Relaxed crystal structures

V2H (I-42d), relaxed in r2SCAN:
{"group": "I-42d", "cell": {"a": 4.348, "c": 6.137}, "sites": [["V", "8d", 0.2636, 0.25, 0.125], ["H", "4a", 0, 0, 0]]}

V2H (Ibam), relaxed in r2SCAN:
{"group": "Ibam", "cell": {"a": 4.344, "b": 6.143, "c": 4.333}, "sites": [["V", "8j", 0.2368, 0.3699, 0], ["H", "4a", 0, 0, 0.25]]}

V2H (P-3m1), relaxed in r2SCAN:
{"group": "P-3m1", "cell": {"a": 2.657, "c": 4.745}, "sites": [["V", "2d", "1/3", "2/3", 0.2584], ["H", "1a", 0, 0, 0]]}
